Relaxed crystal structures

K3MnV2O8 (C2/m), relaxed in r2SCAN+U:
{"group": "C2/m", "cell": {"a": 10.069, "b": 5.545, "c": 7.379, "beta": 87.12}, "sites": [["K", "2a", 0, 0, 0], ["K", "4i", 0.3287, 0, 0.3162], ["Mn", "2c", 0, 0, 0.5], ["V", "4i", 0.3426, 0, 0.7448], ["O", "4i", 0.3412, 0, 0.968], ["O", "4i", 0.1853, 0, 0.6712], ["O", "8j", 0.9253, 0.2422, 0.6603]]}
